Relaxed structures from a DFT study of the recoil ejection of Cl from the surface of initially bare Al(111), then modified (added Cl: 4.8 per nm²)

They can include metastable forms, forms that only their symmetry keeps from distorting, and reference structures, such as a clean host or a free molecule. Many lattices were held, and may come from another functional. Learned potentials proposed many of the starting structures, and made any amorphous part.

A slab (60 Al and 4 Cl atoms), relaxed in r2SCAN with the first 24 atoms held:
64
Lattice="9.7696 0 0 -4.8848 8.4608 0 0 0 29" pbc="T T F"
Al 3.256 0 2
Al 8.141 0 2
Al 0.814 1.41 2
Al 5.699 1.41 2
Al -1.628 2.82 2
Al 3.256 2.82 2
Al 0.814 4.23 2
Al 5.699 4.23 2
Al -1.628 5.641 2
Al 3.256 5.641 2
Al -4.071 7.051 2
Al 0.814 7.051 2
Al 1.628 0 4.303
Al 6.513 0 4.303
Al -0.814 1.41 4.303
Al 4.071 1.41 4.303
Al 1.628 2.82 4.303
Al 6.513 2.82 4.303
Al -0.814 4.23 4.303
Al 4.071 4.23 4.303
Al -3.256 5.641 4.303
Al 1.628 5.641 4.303
Al -0.814 7.051 4.303
Al 4.071 7.051 4.303
Al 2.426 1.391 6.677
Al 7.326 1.396 6.718
Al -0.006 2.813 6.673
Al 4.886 2.793 6.672
Al 2.416 4.217 6.687
Al 7.314 4.217 6.669
Al -0.011 5.62 6.657
Al 4.867 5.614 6.679
Al -2.45 7.026 6.697
Al 2.431 7.041 6.696
Al 0.003 8.441 6.697
Al 4.865 8.452 6.681
Al 0.804 1.41 9.035
Al 3.252 2.818 9.045
Al 5.678 4.215 9.05
Al -1.637 8.436 9.03
Al 5.702 1.405 9.051
Al -1.621 2.835 9.055
Al 0.783 4.235 9.11
Al -1.634 5.596 9.066
Al 3.248 5.624 9.103
Al 0.804 6.999 9.054
Al 5.68 7.033 9.06
Al 3.275 8.443 9.086
Al 1.649 2.824 11.346
Al -0.835 7.071 11.34
Al 1.615 0.044 11.376
Al -0.815 1.439 11.37
Al 4.081 1.416 11.358
Al 6.534 2.806 11.358
Al -3.253 5.659 11.357
Al 1.622 8.448 11.364
Al 1.64 5.641 11.525
Al 4.121 4.229 11.568
Al 4.082 7.075 11.564
Cl 1.15 5.514 14.142
Cl 4.226 3.907 14.297
Cl 4.104 7.361 14.321
Al 3.116 5.593 15.093
Cl 2.956 5.574 17.171
